Relaxed structures from a DFT study of these cases:
- SiH3Cl adsorbed on amorphous Al2O3 with 7.2 OH per nm²
- the reaction O-H* + SiH3Cl → O-SiH3* + HCl on amorphous Al2O3 with 7.2 OH per nm²
- the reaction O-H* + SiH3Cl → O-SiH2Cl* + H2 on amorphous Al2O3 with 7.2 OH per nm²
- the reaction SiH3Cl → SiH3* + Cl* on amorphous Al2O3 with 7.2 OH per nm²

They can include metastable forms and reference structures, such as a clean host or a free molecule. Learned potentials proposed many of the starting structures, and made any amorphous part.

A slab (Al36ClH17O61Si), relaxed in r2SCAN+rVV10 with the first 52 atoms held:
116
Lattice="10.3634 0 0 -0.0736 10.699 0 0 0 30" pbc="T T F"
H 0.559 4.656 6
H 9.607 0.713 6.198
H 5.632 10.403 6.731
O 0.467 5.129 6.828
O 9.748 10.666 6.761
H 9.216 6.821 7.071
O 5.081 10.394 7.52
H 5.85 3.325 7.611
H 1.074 0.032 7.696
O 8.667 6.339 7.703
O 9.895 2.857 7.856
O 7.309 9.059 7.923
O 7.394 1.112 8.008
O 5.21 2.731 8.013
O 2.407 3.369 8.13
Al 9.449 4.684 8.081
Al 1.776 5.05 8.104
O 2.843 6.349 8.106
Al 8.641 10.293 8.097
O 1.708 0.529 8.281
Al 1.059 2.227 8.485
Al 5.694 1.061 8.626
O 7.882 4.029 8.639
O 9.609 8.793 8.656
Al 8.473 2.212 8.85
Al 5.698 9.097 8.78
Al 8.071 7.672 8.858
O 3.776 9.044 9.201
Al 3.864 3.176 9.336
O 0.419 4.942 9.326
O 9.387 0.712 9.424
Al 3.141 7.388 9.432
O 4.031 1.361 9.509
O 6.329 7.542 9.528
Al 2.936 10.63 9.5
O 5.972 10.427 9.972
Al 6.879 4.149 10.114
O 0.801 2.328 10.245
O 5.134 4.168 10.174
Al 10.305 8.272 10.16
O 1.593 7.613 10.329
O 9.011 7.104 10.36
O 7.605 2.534 10.503
O 2.728 4.054 10.619
Al 0.226 0.58 10.739
O 4.096 6.629 10.674
Al 0.954 4.024 10.782
O 1.936 10.629 10.955
O 7.274 5.504 11.122
Al 5.875 6.843 11.183
O 9.971 9.604 11.252
Al 4.009 4.947 11.604
Al 5.888 10.119 11.639
Al 8.895 5.933 11.705
O 10.06 4.551 11.954
Al 8.013 1.808 12.088
Al 1.987 7.28 12.083
O 9.731 1.307 12.205
O 6.365 8.445 12.187
O 4.386 10.541 12.484
O 6.889 0.544 12.577
O 2.468 5.652 12.565
O 5.237 5.967 12.618
O 0.267 7.424 12.666
Al 2.552 10.388 12.697
O 4.488 3.598 12.798
Al 10.093 9.131 12.902
O 2.743 8.53 13.07
O 7.625 3.1 13.203
O 2.288 1.449 13.284
O 8.613 5.914 13.517
O 0.888 10.228 13.528
Al 0.383 1.208 13.715
Al 3.501 2.548 13.789
Al 6.008 3.343 13.789
Al 9.683 4.349 13.82
Al 7.059 8.504 13.863
Al 5.326 0.222 14.039
O 8.806 8.61 13.952
Al 2.248 5.424 14.302
Al 5.129 6.153 14.322
O 0.16 2.87 14.352
O 5.063 1.911 14.474
Al 9.945 7.039 14.462
O 0.541 5.502 14.551
H 1.625 3.354 14.825
O 2.569 3.726 14.781
O 6.491 7.146 14.801
O 6.582 9.973 14.784
O 6.032 4.719 14.921
O 3.495 6.57 14.869
O 3.799 10.048 14.881
O 9.406 0.802 14.952
Al 2.825 8.371 14.968
Al 7.636 5.635 15.106
O 0.971 8.018 15.166
O 8.634 4.156 15.39
Al 9.167 2.481 15.667
Al 7.995 10.624 15.682
H 3.682 10.439 15.776
O 8.845 6.751 15.947
H 1.603 1.275 16.006
H 0.94 8.167 16.125
O 7.615 1.583 16.312
H 8.551 7.6 16.343
O 2.8 8.466 16.726
H 6.831 1.881 16.78
O 8.365 9.38 16.829
O 10.231 2.476 17.154
H 3.314 9.058 17.274
Si 1.608 1.708 17.42
Cl 3.796 0.907 17.575
H 8.909 9.571 17.594
H 10.126 3.257 17.706
H 2.098 3.027 17.859
H 1.123 0.738 18.417

A slab (Al36ClH17O61Si), relaxed in r2SCAN+rVV10 with the first 52 atoms held:
116
Lattice="10.3634 0 0 -0.0736 10.699 0 0 0 30" pbc="T T F"
H 0.559 4.656 6
H 9.607 0.713 6.198
H 5.632 10.403 6.731
O 0.467 5.129 6.828
O 9.748 10.666 6.761
H 9.216 6.821 7.071
O 5.081 10.394 7.52
H 5.85 3.325 7.611
H 1.074 0.032 7.696
O 8.667 6.339 7.703
O 9.895 2.857 7.856
O 7.309 9.059 7.923
O 7.394 1.112 8.008
O 5.21 2.731 8.013
O 2.407 3.369 8.13
Al 9.449 4.684 8.081
Al 1.776 5.05 8.104
O 2.843 6.349 8.106
Al 8.641 10.293 8.097
O 1.708 0.529 8.281
Al 1.059 2.227 8.485
Al 5.694 1.061 8.626
O 7.882 4.029 8.639
O 9.609 8.793 8.656
Al 8.473 2.212 8.85
Al 5.698 9.097 8.78
Al 8.071 7.672 8.858
O 3.776 9.044 9.201
Al 3.864 3.176 9.336
O 0.419 4.942 9.326
O 9.387 0.712 9.424
Al 3.141 7.388 9.432
O 4.031 1.361 9.509
O 6.329 7.542 9.528
Al 2.936 10.63 9.5
O 5.972 10.427 9.972
Al 6.879 4.149 10.114
O 0.801 2.328 10.245
O 5.134 4.168 10.174
Al 10.305 8.272 10.16
O 1.593 7.613 10.329
O 9.011 7.104 10.36
O 7.605 2.534 10.503
O 2.728 4.054 10.619
Al 0.226 0.58 10.739
O 4.096 6.629 10.674
Al 0.954 4.024 10.782
O 1.936 10.629 10.955
O 7.274 5.504 11.122
Al 5.875 6.843 11.183
O 9.971 9.604 11.252
Al 4.009 4.947 11.604
Al 5.889 10.119 11.639
Al 8.895 5.934 11.705
O 10.06 4.551 11.953
Al 8.014 1.808 12.087
Al 1.986 7.28 12.083
O 9.732 1.308 12.205
O 6.365 8.444 12.187
O 4.387 10.539 12.484
O 6.891 0.543 12.576
O 2.468 5.652 12.565
O 5.237 5.967 12.618
O 0.266 7.424 12.666
Al 2.553 10.387 12.698
O 4.488 3.598 12.798
Al 10.091 9.131 12.902
O 2.743 8.529 13.071
O 7.626 3.1 13.204
O 2.288 1.448 13.284
O 8.612 5.914 13.517
O 0.887 10.227 13.529
Al 0.383 1.208 13.715
Al 3.5 2.548 13.789
Al 6.009 3.343 13.789
Al 9.682 4.347 13.819
Al 7.058 8.503 13.863
Al 5.322 0.221 14.041
O 8.805 8.61 13.952
Al 2.246 5.422 14.302
Al 5.128 6.152 14.322
O 0.162 2.869 14.353
O 5.063 1.911 14.473
Al 9.945 7.038 14.462
O 0.54 5.501 14.55
H 1.62 3.352 14.819
O 2.565 3.724 14.779
O 6.49 7.145 14.801
O 6.58 9.973 14.783
O 9.404 0.803 14.95
O 6.031 4.718 14.921
O 3.494 6.567 14.869
O 3.795 10.05 14.881
Al 2.824 8.37 14.969
Al 7.636 5.634 15.106
O 0.971 8.017 15.167
O 8.634 4.155 15.39
Al 9.168 2.48 15.668
Al 7.994 10.624 15.681
H 3.677 10.443 15.776
O 8.845 6.751 15.947
H 1.596 1.262 16.012
H 0.938 8.165 16.126
O 7.614 1.582 16.312
H 8.55 7.599 16.344
O 2.802 8.464 16.727
H 6.832 1.879 16.782
O 8.364 9.379 16.828
O 10.231 2.477 17.155
H 3.32 9.055 17.273
Si 1.611 1.714 17.42
Cl 3.799 0.909 17.571
H 8.9 9.571 17.598
H 10.125 3.259 17.705
H 2.105 3.038 17.837
H 1.133 0.759 18.434

A slab (Al36ClH17O61Si), relaxed in r2SCAN+rVV10 with the first 52 atoms held:
116
Lattice="10.3634 0 0 -0.0736 10.699 0 0 0 30" pbc="T T F"
H 0.559 4.656 6
H 9.607 0.713 6.198
H 5.632 10.403 6.731
O 0.467 5.129 6.828
O 9.748 10.666 6.761
H 9.216 6.821 7.071
O 5.081 10.394 7.52
H 5.85 3.325 7.611
H 1.074 0.032 7.696
O 8.667 6.339 7.703
O 9.895 2.857 7.856
O 7.309 9.059 7.923
O 7.394 1.112 8.008
O 5.21 2.731 8.013
O 2.407 3.369 8.13
Al 9.449 4.684 8.081
Al 1.776 5.05 8.104
O 2.843 6.349 8.106
Al 8.641 10.293 8.097
O 1.708 0.529 8.281
Al 1.059 2.227 8.485
Al 5.694 1.061 8.626
O 7.882 4.029 8.639
O 9.609 8.793 8.656
Al 8.473 2.212 8.85
Al 5.698 9.097 8.78
Al 8.071 7.672 8.858
O 3.776 9.044 9.201
Al 3.864 3.176 9.336
O 0.419 4.942 9.326
O 9.387 0.712 9.424
Al 3.141 7.388 9.432
O 4.031 1.361 9.509
O 6.329 7.542 9.528
Al 2.936 10.63 9.5
O 5.972 10.427 9.972
Al 6.879 4.149 10.114
O 0.801 2.328 10.245
O 5.134 4.168 10.174
Al 10.305 8.272 10.16
O 1.593 7.613 10.329
O 9.011 7.104 10.36
O 7.605 2.534 10.503
O 2.728 4.054 10.619
Al 0.226 0.58 10.739
O 4.096 6.629 10.674
Al 0.954 4.024 10.782
O 1.936 10.629 10.955
O 7.274 5.504 11.122
Al 5.875 6.843 11.183
O 9.971 9.604 11.252
Al 4.009 4.947 11.604
Al 5.887 10.123 11.643
Al 8.89 5.933 11.695
O 10.038 4.532 11.937
Al 8.02 1.813 12.084
Al 1.99 7.266 12.085
O 9.747 1.316 12.232
O 6.371 8.452 12.196
O 4.39 10.537 12.503
O 6.894 0.555 12.572
O 2.475 5.645 12.56
O 5.235 5.967 12.619
O 0.266 7.425 12.658
Al 2.556 10.381 12.694
O 4.517 3.561 12.765
Al 10.089 9.122 12.893
O 2.733 8.527 13.074
O 7.652 3.115 13.191
O 2.306 1.413 13.332
O 8.594 5.92 13.497
O 0.88 10.206 13.542
Al 0.414 1.189 13.728
Al 3.495 2.579 13.823
Al 6.017 3.334 13.776
Al 9.644 4.343 13.785
Al 7.064 8.509 13.879
O 8.816 8.616 13.958
Al 5.345 0.228 14.055
Al 2.252 5.352 14.306
Al 5.121 6.141 14.326
O 0.278 2.9 14.364
Al 9.959 7.027 14.442
O 5.078 1.913 14.499
O 0.526 5.49 14.471
H 1.25 3.256 14.656
O 2.586 3.718 14.768
O 6.482 7.147 14.803
O 6.64 10.006 14.791
O 6.045 4.713 14.91
O 3.484 6.549 14.871
O 3.901 9.985 14.906
O 9.471 0.89 15.019
Al 2.841 8.323 14.958
Al 7.634 5.635 15.089
O 0.993 7.981 15.212
O 8.647 4.138 15.345
Al 8.061 10.63 15.692
Al 9.185 2.526 15.837
O 8.855 6.732 15.915
H 3.898 10.036 15.882
H 0.883 8.024 16.176
H 8.586 7.571 16.348
O 7.656 1.561 16.388
O 3.077 8.627 16.686
H 1.035 4.841 16.786
O 8.433 9.364 16.808
H 6.939 1.831 16.962
O 10.124 2.8 17.302
H 2.805 8.008 17.366
H 9.015 9.462 17.563
H 0.229 2.105 17.766
Si 0.259 4.842 18.024
H 9.162 4.966 18.061
Cl 0.724 6.933 18.54
H 0.877 4.163 19.179

A slab (Al36ClH17O61Si), relaxed in r2SCAN+rVV10 with the first 52 atoms held:
116
Lattice="10.3634 0 0 -0.0736 10.699 0 0 0 30" pbc="T T F"
H 0.559 4.656 6
H 9.607 0.713 6.198
H 5.632 10.403 6.731
O 0.467 5.129 6.828
O 9.748 10.666 6.761
H 9.216 6.821 7.071
O 5.081 10.394 7.52
H 5.85 3.325 7.611
H 1.074 0.032 7.696
O 8.667 6.339 7.703
O 9.895 2.857 7.856
O 7.309 9.059 7.923
O 7.394 1.112 8.008
O 5.21 2.731 8.013
O 2.407 3.369 8.13
Al 9.449 4.684 8.081
Al 1.776 5.05 8.104
O 2.843 6.349 8.106
Al 8.641 10.293 8.097
O 1.708 0.529 8.281
Al 1.059 2.227 8.485
Al 5.694 1.061 8.626
O 7.882 4.029 8.639
O 9.609 8.793 8.656
Al 8.473 2.212 8.85
Al 5.698 9.097 8.78
Al 8.071 7.672 8.858
O 3.776 9.044 9.201
Al 3.864 3.176 9.336
O 0.419 4.942 9.326
O 9.387 0.712 9.424
Al 3.141 7.388 9.432
O 4.031 1.361 9.509
O 6.329 7.542 9.528
Al 2.936 10.63 9.5
O 5.972 10.427 9.972
Al 6.879 4.149 10.114
O 0.801 2.328 10.245
O 5.134 4.168 10.174
Al 10.305 8.272 10.16
O 1.593 7.613 10.329
O 9.011 7.104 10.36
O 7.605 2.534 10.503
O 2.728 4.054 10.619
Al 0.226 0.58 10.739
O 4.096 6.629 10.674
Al 0.954 4.024 10.782
O 1.936 10.629 10.955
O 7.274 5.504 11.122
Al 5.875 6.843 11.183
O 9.971 9.604 11.252
Al 4.009 4.947 11.604
Al 8.891 5.939 11.699
Al 5.912 10.132 11.653
O 10.047 4.545 11.95
Al 8.046 1.81 12.075
Al 1.976 7.265 12.085
O 9.774 1.336 12.213
O 6.366 8.435 12.184
O 6.985 0.514 12.539
O 4.405 10.514 12.529
O 2.459 5.643 12.56
O 5.231 5.964 12.618
O 0.245 7.417 12.663
Al 2.552 10.373 12.693
O 4.509 3.569 12.773
Al 10.073 9.123 12.899
O 2.732 8.515 13.077
O 7.664 3.106 13.2
O 2.308 1.417 13.303
O 8.594 5.917 13.513
O 0.877 10.207 13.53
Al 0.421 1.189 13.71
Al 3.488 2.575 13.822
Al 6.018 3.315 13.765
Al 9.646 4.353 13.796
Al 7.037 8.495 13.861
O 8.789 8.624 13.969
Al 5.238 0.184 14.126
O 0.261 2.899 14.347
Al 2.243 5.345 14.3
Al 5.113 6.122 14.323
O 5.075 1.897 14.469
O 0.524 5.499 14.528
Al 9.939 7.03 14.461
H 1.24 3.249 14.645
O 2.562 3.709 14.764
O 6.47 7.133 14.803
O 6.565 9.976 14.777
O 9.41 0.874 14.931
O 6.043 4.696 14.905
O 3.474 6.536 14.874
O 3.758 10.007 14.944
Al 2.818 8.313 14.967
Al 7.622 5.626 15.096
O 0.948 8.036 15.174
O 8.644 4.134 15.371
Al 8.013 10.621 15.628
Al 9.141 2.481 15.758
O 8.835 6.731 15.945
H 3.697 10.246 15.894
H 1.626 1.267 16.061
H 0.806 8.346 16.078
O 7.614 1.545 16.349
H 8.551 7.583 16.341
O 2.96 8.526 16.718
H 6.794 1.818 16.772
O 8.473 9.386 16.758
O 10.235 2.51 17.178
H 2.959 7.767 17.299
Si 1.78 1.829 17.421
Cl 3.931 1.194 17.541
H 2.111 3.237 17.701
H 10.146 3.301 17.717
H 8.721 9.616 17.654
H 1.317 0.981 18.533

A slab (Al36ClH17O61Si), relaxed in r2SCAN+rVV10 with the first 52 atoms held:
116
Lattice="10.3634 0 0 -0.0736 10.699 0 0 0 30" pbc="T T F"
H 0.559 4.656 6
H 9.607 0.713 6.198
H 5.632 10.403 6.731
O 0.467 5.129 6.828
O 9.748 10.666 6.761
H 9.216 6.821 7.071
O 5.081 10.394 7.52
H 5.85 3.325 7.611
H 1.074 0.032 7.696
O 8.667 6.339 7.703
O 9.895 2.857 7.856
O 7.309 9.059 7.923
O 7.394 1.112 8.008
O 5.21 2.731 8.013
O 2.407 3.369 8.13
Al 9.449 4.684 8.081
Al 1.776 5.05 8.104
O 2.843 6.349 8.106
Al 8.641 10.293 8.097
O 1.708 0.529 8.281
Al 1.059 2.227 8.485
Al 5.694 1.061 8.626
O 7.882 4.029 8.639
O 9.609 8.793 8.656
Al 8.473 2.212 8.85
Al 5.698 9.097 8.78
Al 8.071 7.672 8.858
O 3.776 9.044 9.201
Al 3.864 3.176 9.336
O 0.419 4.942 9.326
O 9.387 0.712 9.424
Al 3.141 7.388 9.432
O 4.031 1.361 9.509
O 6.329 7.542 9.528
Al 2.936 10.63 9.5
O 5.972 10.427 9.972
Al 6.879 4.149 10.114
O 0.801 2.328 10.245
O 5.134 4.168 10.174
Al 10.305 8.272 10.16
O 1.593 7.613 10.329
O 9.011 7.104 10.36
O 7.605 2.534 10.503
O 2.728 4.054 10.619
Al 0.226 0.58 10.739
O 4.096 6.629 10.674
Al 0.954 4.024 10.782
O 1.936 10.629 10.955
O 7.274 5.504 11.122
Al 5.875 6.843 11.183
O 9.971 9.604 11.252
Al 4.009 4.947 11.604
Al 5.894 10.127 11.646
Al 8.894 5.931 11.704
O 10.065 4.554 11.957
Al 8.023 1.808 12.085
Al 1.985 7.28 12.081
O 9.744 1.315 12.204
O 6.361 8.442 12.186
O 4.389 10.532 12.508
O 6.924 0.532 12.564
O 2.467 5.652 12.561
O 5.235 5.967 12.617
O 0.269 7.432 12.673
Al 2.546 10.389 12.696
O 4.49 3.599 12.801
Al 10.085 9.138 12.903
O 2.747 8.523 13.075
O 7.634 3.105 13.197
O 2.291 1.446 13.283
O 8.616 5.918 13.518
O 0.886 10.229 13.527
Al 0.384 1.212 13.718
Al 3.507 2.541 13.792
Al 6.016 3.333 13.785
Al 9.684 4.348 13.825
Al 7.053 8.503 13.861
O 8.801 8.613 13.956
Al 5.284 0.2 14.084
Al 2.246 5.403 14.29
Al 5.134 6.138 14.32
O 0.17 2.873 14.364
O 5.071 1.904 14.464
Al 9.946 7.046 14.462
O 0.545 5.512 14.553
H 1.618 3.341 14.817
O 2.565 3.715 14.775
O 6.488 7.141 14.801
O 6.569 9.969 14.784
O 9.398 0.809 14.941
O 6.038 4.711 14.919
O 3.495 6.541 14.878
O 3.771 10.04 14.916
Al 2.838 8.346 14.958
Al 7.64 5.634 15.105
O 0.974 8.045 15.175
O 8.637 4.156 15.389
Al 9.171 2.481 15.683
Al 7.987 10.631 15.671
O 8.848 6.756 15.946
H 3.711 10.304 15.86
H 1.588 1.278 16.056
H 0.885 8.256 16.115
O 7.6 1.584 16.305
H 8.553 7.605 16.342
O 2.978 8.528 16.71
H 6.802 1.879 16.752
O 8.379 9.385 16.813
O 10.2 2.447 17.178
H 3.123 7.771 17.274
Si 1.698 1.834 17.424
Cl 3.885 1.231 17.512
H 8.815 9.602 17.637
H 2.047 3.24 17.703
H 10.007 3.147 17.809
H 1.294 0.967 18.544

A slab (Al36ClH17O61Si), relaxed in r2SCAN+rVV10 with the first 52 atoms held:
116
Lattice="10.3634 0 0 -0.0736 10.699 0 0 0 30" pbc="T T F"
H 0.559 4.656 6
H 9.607 0.713 6.198
H 5.632 10.403 6.731
O 0.467 5.129 6.828
O 9.748 10.666 6.761
H 9.216 6.821 7.071
O 5.081 10.394 7.52
H 5.85 3.325 7.611
H 1.074 0.032 7.696
O 8.667 6.339 7.703
O 9.895 2.857 7.856
O 7.309 9.059 7.923
O 7.394 1.112 8.008
O 5.21 2.731 8.013
O 2.407 3.369 8.13
Al 9.449 4.684 8.081
Al 1.776 5.05 8.104
O 2.843 6.349 8.106
Al 8.641 10.293 8.097
O 1.708 0.529 8.281
Al 1.059 2.227 8.485
Al 5.694 1.061 8.626
O 7.882 4.029 8.639
O 9.609 8.793 8.656
Al 8.473 2.212 8.85
Al 5.698 9.097 8.78
Al 8.071 7.672 8.858
O 3.776 9.044 9.201
Al 3.864 3.176 9.336
O 0.419 4.942 9.326
O 9.387 0.712 9.424
Al 3.141 7.388 9.432
O 4.031 1.361 9.509
O 6.329 7.542 9.528
Al 2.936 10.63 9.5
O 5.972 10.427 9.972
Al 6.879 4.149 10.114
O 0.801 2.328 10.245
O 5.134 4.168 10.174
Al 10.305 8.272 10.16
O 1.593 7.613 10.329
O 9.011 7.104 10.36
O 7.605 2.534 10.503
O 2.728 4.054 10.619
Al 0.226 0.58 10.739
O 4.096 6.629 10.674
Al 0.954 4.024 10.782
O 1.936 10.629 10.955
O 7.274 5.504 11.122
Al 5.875 6.843 11.183
O 9.971 9.604 11.252
Al 4.009 4.947 11.604
Al 5.891 10.12 11.639
Al 8.892 5.934 11.701
O 10.055 4.546 11.955
Al 8.016 1.818 12.088
Al 1.984 7.267 12.082
O 9.745 1.329 12.214
O 6.372 8.447 12.19
O 4.389 10.535 12.486
O 6.89 0.553 12.574
O 2.475 5.651 12.569
O 5.234 5.971 12.623
O 0.261 7.419 12.66
Al 2.555 10.396 12.693
O 4.508 3.57 12.772
Al 10.093 9.123 12.898
O 2.731 8.531 13.06
O 7.63 3.123 13.181
O 2.304 1.431 13.319
O 8.608 5.924 13.512
O 0.879 10.223 13.535
Al 0.401 1.204 13.713
Al 3.487 2.589 13.837
Al 6.008 3.336 13.778
Al 9.672 4.36 13.81
Al 7.057 8.504 13.871
Al 5.337 0.236 14.031
O 8.809 8.619 13.96
O 0.298 2.912 14.349
Al 2.263 5.361 14.311
Al 5.123 6.143 14.327
O 5.071 1.912 14.494
O 0.543 5.514 14.535
Al 9.949 7.037 14.459
H 1.247 3.251 14.663
O 2.614 3.744 14.794
O 6.486 7.144 14.806
O 6.605 9.99 14.779
O 9.402 0.909 14.931
O 6.041 4.714 14.918
O 3.486 6.576 14.883
Al 2.84 8.345 14.933
O 3.852 10.003 14.876
Al 7.637 5.624 15.094
O 0.969 8.048 15.168
O 8.653 4.132 15.346
Al 8.03 10.649 15.647
H 3.798 10.199 15.828
Al 9.173 2.506 15.855
O 8.847 6.737 15.942
H 0.801 8.417 16.044
H 8.556 7.583 16.343
O 7.615 1.557 16.363
O 2.976 8.643 16.69
O 8.453 9.401 16.78
H 6.932 1.796 16.99
Cl 3.064 1.394 17.282
O 10.154 2.464 17.272
H 2.941 7.902 17.294
H 0.336 3.22 17.488
H 8.927 9.645 17.577
H 0.664 10.352 17.572
Si 1.75 0.289 18.44
H 2.464 9.969 19.163
H 1.127 1.209 19.411

A slab (Al36ClH17O61Si), relaxed in r2SCAN+rVV10 with the first 52 atoms held:
116
Lattice="10.3634 0 0 -0.0736 10.699 0 0 0 30" pbc="T T F"
H 0.559 4.656 6
H 9.607 0.713 6.198
H 5.632 10.403 6.731
O 0.467 5.129 6.828
O 9.748 10.666 6.761
H 9.216 6.821 7.071
O 5.081 10.394 7.52
H 5.85 3.325 7.611
H 1.074 0.032 7.696
O 8.667 6.339 7.703
O 9.895 2.857 7.856
O 7.309 9.059 7.923
O 7.394 1.112 8.008
O 5.21 2.731 8.013
O 2.407 3.369 8.13
Al 9.449 4.684 8.081
Al 1.776 5.05 8.104
O 2.843 6.349 8.106
Al 8.641 10.293 8.097
O 1.708 0.529 8.281
Al 1.059 2.227 8.485
Al 5.694 1.061 8.626
O 7.882 4.029 8.639
O 9.609 8.793 8.656
Al 8.473 2.212 8.85
Al 5.698 9.097 8.78
Al 8.071 7.672 8.858
O 3.776 9.044 9.201
Al 3.864 3.176 9.336
O 0.419 4.942 9.326
O 9.387 0.712 9.424
Al 3.141 7.388 9.432
O 4.031 1.361 9.509
O 6.329 7.542 9.528
Al 2.936 10.63 9.5
O 5.972 10.427 9.972
Al 6.879 4.149 10.114
O 0.801 2.328 10.245
O 5.134 4.168 10.174
Al 10.305 8.272 10.16
O 1.593 7.613 10.329
O 9.011 7.104 10.36
O 7.605 2.534 10.503
O 2.728 4.054 10.619
Al 0.226 0.58 10.739
O 4.096 6.629 10.674
Al 0.954 4.024 10.781
O 1.936 10.629 10.955
O 7.274 5.504 11.122
Al 5.875 6.843 11.183
O 9.971 9.604 11.252
Al 4.009 4.947 11.604
Al 8.884 5.936 11.695
Al 5.946 10.129 11.655
O 10.057 4.56 11.956
Al 8.046 1.807 12.071
Al 1.969 7.267 12.084
O 9.78 1.363 12.191
O 6.364 8.422 12.184
O 7.1 0.432 12.524
O 4.435 10.526 12.511
O 2.453 5.643 12.56
O 5.23 5.962 12.621
O 0.249 7.455 12.699
Al 2.562 10.382 12.734
O 4.493 3.573 12.78
Al 10.051 9.156 12.906
O 2.742 8.501 13.069
O 7.592 3.081 13.18
O 2.273 1.462 13.254
O 8.611 5.942 13.505
O 0.866 10.226 13.538
Al 0.411 1.217 13.674
Al 3.445 2.603 13.811
Al 5.986 3.306 13.786
Al 9.703 4.394 13.804
Al 7.021 8.512 13.858
O 8.774 8.671 14.009
Al 5.122 0.188 14.155
O 0.284 2.917 14.336
Al 2.26 5.359 14.303
Al 5.113 6.132 14.324
O 5.006 1.899 14.505
O 0.548 5.54 14.543
Al 9.95 7.062 14.478
H 1.254 3.258 14.668
O 2.567 3.731 14.794
O 6.478 7.138 14.797
O 6.459 9.979 14.79
O 3.455 10.189 14.772
O 9.367 0.904 14.867
O 6.034 4.7 14.913
O 3.475 6.551 14.874
Al 2.804 8.337 14.95
Al 7.625 5.612 15.063
O 0.96 8.065 15.24
O 8.667 4.145 15.323
Al 8.001 0.029 15.542
H 2.989 10.684 15.488
Al 9.174 2.505 15.755
O 8.842 6.692 15.939
H 0.781 8.43 16.116
O 7.541 1.657 16.213
H 8.532 7.484 16.408
O 3.19 8.6 16.647
O 2.171 0.912 16.669
H 1.321 1.418 16.796
H 6.875 1.884 16.864
O 10.279 2.355 17.101
H 3.204 7.84 17.23
Cl 8.469 9.504 17.23
H 4.495 0.52 17.558
H 0.162 3.14 17.594
Si 3.118 0.823 18.024
H 3.122 2.149 18.698
H 2.587 10.503 18.994

A slab (Al36ClH15O61Si), relaxed in r2SCAN+rVV10 with the first 52 atoms held:
114
Lattice="10.3634 0 0 -0.0736 10.699 0 0 0 30" pbc="T T F"
H 0.559 4.656 6
H 9.607 0.713 6.199
H 5.632 10.403 6.731
O 0.467 5.129 6.829
O 9.748 10.666 6.761
H 9.216 6.821 7.071
O 5.081 10.394 7.52
H 5.85 3.325 7.611
H 1.074 0.032 7.696
O 8.667 6.339 7.703
O 9.895 2.857 7.856
O 7.309 9.059 7.923
O 7.394 1.112 8.008
O 5.21 2.731 8.013
O 2.407 3.369 8.13
Al 9.449 4.684 8.081
Al 1.776 5.05 8.104
O 2.843 6.349 8.106
Al 8.641 10.293 8.097
O 1.708 0.529 8.281
Al 1.059 2.227 8.485
Al 5.694 1.061 8.626
O 7.882 4.029 8.639
O 9.609 8.793 8.656
Al 8.473 2.212 8.85
Al 5.698 9.097 8.78
Al 8.071 7.672 8.858
O 3.776 9.044 9.201
Al 3.864 3.176 9.336
O 0.419 4.942 9.326
O 9.387 0.712 9.424
Al 3.141 7.388 9.432
O 4.031 1.361 9.509
O 6.329 7.542 9.528
Al 2.936 10.63 9.5
O 5.972 10.427 9.972
Al 6.879 4.149 10.114
O 0.801 2.328 10.245
O 5.134 4.168 10.174
Al 10.305 8.272 10.16
O 1.593 7.613 10.329
O 9.011 7.104 10.36
O 7.605 2.534 10.503
O 2.728 4.054 10.619
Al 0.226 0.58 10.739
O 4.096 6.629 10.674
Al 0.954 4.024 10.781
O 1.936 10.629 10.955
O 7.274 5.504 11.122
Al 5.875 6.843 11.183
O 9.971 9.604 11.252
Al 4.009 4.947 11.604
Al 5.89 10.113 11.643
Al 8.891 5.936 11.7
O 10.058 4.552 11.955
Al 8.01 1.814 12.09
Al 1.986 7.267 12.083
O 9.742 1.334 12.2
O 6.382 8.444 12.206
O 4.388 10.521 12.499
O 6.89 0.544 12.581
O 2.477 5.649 12.567
O 5.229 5.973 12.622
O 0.259 7.418 12.648
Al 2.55 10.392 12.692
O 4.5 3.562 12.76
Al 10.091 9.123 12.897
O 2.717 8.532 13.076
O 7.613 3.125 13.167
O 2.3 1.423 13.316
O 8.615 5.931 13.515
O 0.866 10.227 13.546
Al 0.387 1.213 13.702
Al 3.487 2.578 13.823
Al 5.996 3.318 13.769
Al 9.695 4.372 13.807
Al 7.071 8.499 13.898
Al 5.347 0.221 14.045
O 8.825 8.597 13.974
O 0.316 2.923 14.337
Al 2.278 5.352 14.308
Al 5.12 6.141 14.328
Al 9.949 7.047 14.438
O 5.059 1.899 14.484
O 0.562 5.531 14.534
H 1.268 3.252 14.651
O 2.624 3.733 14.797
O 6.502 7.12 14.807
O 6.627 9.986 14.806
O 9.359 0.95 14.876
O 6.022 4.697 14.899
O 3.482 6.574 14.882
O 3.888 9.983 14.905
Al 2.83 8.337 14.955
Al 7.609 5.592 15.074
O 0.946 8.05 15.198
O 8.662 4.131 15.32
Al 8.033 10.694 15.675
Al 9.158 2.511 15.846
O 8.882 6.686 15.938
H 0.669 8.651 15.902
H 3.889 10.069 15.876
O 7.575 1.621 16.33
O 3.015 8.653 16.693
O 8.605 9.612 16.88
H 7.034 1.827 17.093
O 10.09 2.429 17.284
H 2.849 7.967 17.338
H 0.431 3.041 17.487
Si 9.208 6.365 17.502
H 9.067 10.013 17.619
H 10.294 5.378 17.651
Cl 7.449 5.491 18.161
H 9.467 7.567 18.306
